Relaxed point defects in BrPS2Zn4 (I-42m)

Each is one defect in a periodic cell, named by the atoms that it adds and removes. Nearby atoms may have rearranged, and its site needn't be the most stable one. Unless it was free, the lattice is the bulk crystal's, which may come from another functional.

S in place of one Br atom (Br11P12S25Zn48, charge -1), relaxed in r2SCAN:
96
Lattice="-8.2777 -8.2777 -5.58 8.2777 -8.2777 -5.58 5.5184 -5.5184 11.16" pbc="T T T"
Zn 1.379 -15.159 -9.885
S -0.002 -13.812 -8.407
Zn 1.209 -17.758 -7.096
Zn 1.191 -12.271 -7.1
Br 2.769 -13.784 -5.578
P 0.004 -11.055 -5.586
P 5.53 -11.022 -5.566
Br -2.761 -8.28 -5.581
Br 2.748 -8.275 -5.575
S 8.265 -8.276 -5.577
Zn 6.88 -9.676 -4.294
Zn 4.321 -17.79 -4.075
Zn 1.221 -15.342 -4.113
Zn -1.213 -12.259 -4.092
Zn 4.334 -12.225 -4.073
Zn -4.335 -9.849 -4.078
Zn 1.207 -9.835 -4.094
Zn -1.222 -6.731 -4.099
Zn 4.332 -6.715 -4.087
S 2.763 -16.549 -2.796
S 0.007 -13.801 -2.79
S 5.522 -13.797 -2.781
S -2.755 -11.044 -2.786
S 2.762 -11.034 -2.787
S 8.267 -11.016 -2.815
S -5.542 -8.271 -2.831
S -0.001 -8.28 -2.793
S 5.531 -8.289 -2.823
S -2.766 -5.531 -2.787
S 2.756 -5.518 -2.798
Zn 1.563 -18.111 -1.501
Zn -1.544 -15.004 -1.483
Zn 3.967 -15.002 -1.483
Zn 1.554 -12.58 -1.487
Zn 7.087 -12.564 -1.503
Zn -1.553 -9.485 -1.488
Zn 3.997 -9.474 -1.508
Zn -3.998 -7.095 -1.513
Zn 1.556 -7.062 -1.489
Zn 7.062 -7.073 -1.522
Zn -1.565 -3.948 -1.502
Zn 3.932 -3.946 -1.504
Zn 4.128 -20.676 -1.287
Br 5.513 -16.546 0.003
P 2.749 -13.797 0.011
P 8.284 -13.783 0
Br 0.001 -11.036 0.001
Br 5.518 -11.04 0.007
P -2.775 -8.28 0
P 2.772 -8.282 -0.009
P 8.274 -8.274 -0.015
Br 0.003 -5.515 0.001
Br 5.506 -5.511 -0.004
P 2.731 -2.74 -0.017
Zn 3.937 -18.125 1.5
Zn 1.521 -14.991 1.508
Zn 7.069 -15.008 1.479
Zn -1.556 -12.591 1.521
Zn 3.965 -12.592 1.501
Zn 9.518 -12.602 1.505
Zn 1.558 -9.49 1.483
Zn 7.08 -9.49 1.483
Zn -1.549 -7.06 1.475
Zn 3.976 -7.064 1.483
Zn 1.564 -3.94 1.512
S 8.272 -16.554 2.789
S 2.749 -16.548 2.793
S -0.022 -13.809 2.817
S 5.524 -13.794 2.797
S 11.054 -13.787 2.82
S -2.767 -11.052 2.818
S 2.762 -11.036 2.795
S 8.283 -11.039 2.785
S 0.002 -8.276 2.779
S 5.529 -8.275 2.786
S 2.768 -5.519 2.793
Zn 4.307 -15.35 4.097
Zn 9.84 -15.349 4.085
Zn 1.179 -12.239 4.075
Zn 6.735 -12.236 4.096
Zn -1.203 -9.839 4.079
Zn 4.314 -9.818 4.093
Zn 1.211 -6.725 4.088
Zn 4.316 -4.316 4.104
P -0.021 -11.052 5.589
P 5.524 -11.024 5.589
P 11.047 -11.049 5.556
Br 2.749 -8.283 5.579
Br 8.283 -8.282 5.582
P 5.522 -5.528 5.597
Br 2.759 -2.761 5.581
Zn 1.183 -9.853 7.08
Zn 6.714 -9.801 7.095
Zn 4.307 -6.732 7.101
S 5.526 -8.261 8.404
Zn 6.898 -6.9 9.881

P in place of one S atom (Br12P13S23Zn48, charge -1), relaxed in r2SCAN:
96
Lattice="-8.2777 -8.2777 -5.58 8.2777 -8.2777 -5.58 5.5184 -5.5184 11.16" pbc="T T T"
Zn 1.517 -14.944 -9.633
P 0.004 -13.796 -8.372
Zn 1.214 -17.727 -7.074
Zn -1.142 -15.308 -7.114
Zn 1.152 -12.284 -7.111
Zn -4.288 -12.237 -7.074
P 0.029 -11.021 -5.57
P 5.521 -11.035 -5.582
Br -2.757 -8.282 -5.576
Br 2.76 -8.276 -5.574
Br 2.78 -13.806 -5.537
Zn 4.303 -17.766 -4.085
Zn 1.193 -15.352 -4.109
Zn 4.299 -12.253 -4.104
Zn -1.204 -12.246 -4.119
Zn -4.309 -9.831 -4.078
Zn 1.206 -9.815 -4.068
Zn 6.723 -9.811 -4.087
Zn -1.228 -6.731 -4.079
Zn 4.345 -6.736 -4.088
S 2.747 -16.557 -2.796
S -0.007 -13.799 -2.794
S 5.527 -13.782 -2.788
S -2.747 -11.04 -2.79
S 2.754 -11.043 -2.784
S 8.284 -11.023 -2.793
S -5.499 -8.288 -2.799
S -0.001 -8.259 -2.771
S 5.51 -8.293 -2.775
S -2.776 -5.517 -2.785
S 2.772 -5.52 -2.79
Zn 3.97 -20.512 -1.472
Zn -1.551 -15.001 -1.495
Zn 3.974 -15.012 -1.498
Zn -3.965 -12.574 -1.488
Zn 1.543 -12.594 -1.497
Zn 7.082 -12.572 -1.494
Zn -1.554 -9.483 -1.492
Zn 3.964 -9.483 -1.5
Zn -3.99 -7.073 -1.483
Zn 1.562 -7.052 -1.486
Zn -1.559 -3.968 -1.5
P 2.739 -19.288 -0.013
Br 5.526 -16.528 -0.048
P 2.749 -13.807 -0.008
P 8.276 -13.796 0.001
Br -0.004 -11.039 0.005
Br 5.507 -11.045 -0.004
Br 11.037 -11.037 0.008
P -2.76 -8.278 0.005
P 2.757 -8.28 0.005
P 8.244 -8.298 0.011
Br -0.001 -5.515 0.008
Br 5.489 -5.511 0.046
P 2.763 -2.762 -0.002
Zn 4.008 -18.173 1.525
Zn 1.546 -15.014 1.496
Zn 7.073 -15.029 1.488
Zn -1.563 -12.585 1.5
Zn 3.977 -12.609 1.481
Zn 9.49 -12.595 1.497
Zn 1.548 -9.493 1.493
Zn 7.058 -9.506 1.5
Zn -1.552 -7.069 1.503
Zn 3.972 -7.059 1.492
Zn 1.552 -3.962 1.495
S 2.744 -16.546 2.774
S 8.295 -16.537 2.801
S -0.007 -13.794 2.783
S 5.514 -13.815 2.785
S 11.049 -13.788 2.788
S 8.253 -11.064 2.79
S -2.759 -11.03 2.791
S 2.777 -11.043 2.772
S 0.004 -8.281 2.79
S 5.511 -8.282 2.8
S 2.756 -5.515 2.798
Zn 4.302 -15.381 4.089
Zn 9.834 -15.34 4.082
Zn 6.714 -12.271 4.095
Zn 1.224 -12.247 4.069
Zn -1.207 -9.83 4.11
Zn 4.309 -9.835 4.095
Zn 9.808 -9.839 4.065
Zn 1.206 -6.728 4.089
P 0.017 -11.067 5.563
P 5.514 -11.05 5.588
Br 2.761 -8.28 5.574
Br 8.266 -8.279 5.572
P 5.513 -5.519 5.58
Zn 1.169 -9.831 7.074
Zn 6.737 -9.841 7.075
Zn 4.304 -6.736 7.07
S 5.522 -8.286 8.362
Zn 7.061 -7.062 9.679
Br 5.51 -5.54 11.116
